Relaxed point defects in ZrTiN2 (R-3m)

Each is one defect in a periodic cell, named by the atoms that it adds and removes. Nearby atoms may have rearranged, and its site needn't be the most stable one. Unless it was free, the lattice is the bulk crystal's, which may come from another functional.

One interstitial H atom (HN26Ti13Zr13), relaxed in r2SCAN with the lattice free:
53
Lattice="-4.7009 -4.5234 5.0978 -6.2678 1.8094 -5.0978 -9.4017 -9.0468 -5.0978" pbc="T T T"
N -14.102 -6.339 -8.839
Ti -14.097 -8.142 -7.625
Ti -12.524 -5.415 -7.636
N -17.224 -9.944 -6.44
N -15.655 -7.235 -6.44
N -12.529 -7.227 -6.444
N -10.957 -4.519 -6.445
N -9.379 -1.799 -6.439
Zr -15.658 -9.042 -5.074
Zr -12.537 -9.041 -5.083
Zr -14.089 -6.324 -5.087
Zr -10.958 -6.329 -5.09
Zr -9.389 -3.616 -5.09
Zr -7.802 -0.886 -5.104
N -15.65 -10.853 -3.724
N -10.946 -8.156 -3.746
N -14.093 -8.131 -3.724
N -12.519 -5.423 -3.724
N -9.393 -5.42 -3.724
N -10.958 -2.714 -3.724
N -7.812 -2.691 -3.746
N -6.256 0.004 -3.626
Ti -14.098 -9.952 -2.539
Ti -10.95 -9.95 -2.527
Ti -12.528 -7.252 -2.538
Ti -15.649 -7.237 -2.539
Ti -9.388 -7.248 -2.543
Ti -10.957 -4.519 -2.533
Ti -7.804 -4.514 -2.538
Ti -9.378 -1.796 -2.543
Ti -6.257 -1.797 -2.527
N -10.958 -6.452 -1.396
N -9.282 -3.553 -1.396
N -14.09 -11.769 -1.342
N -12.526 -9.05 -1.347
N -7.833 -6.323 -1.342
N -6.248 -3.613 -1.347
N -4.692 -0.902 -1.342
H -10.957 -4.519 -0.694
Zr -12.528 -10.852 0.011
Zr -10.952 -8.15 0.015
Zr -9.412 -5.413 -0.006
Zr -6.255 -5.422 0.008
Zr -10.955 -2.735 -0.006
Zr -7.814 -2.699 0.015
Zr -4.686 -2.714 0.011
N -10.961 -9.953 1.374
N -9.393 -7.218 1.357
N -7.844 -4.519 1.351
N -3.107 -1.81 1.357
Ti -7.837 -6.323 2.555
Ti -6.27 -3.601 2.56
N -6.363 -5.361 3.702
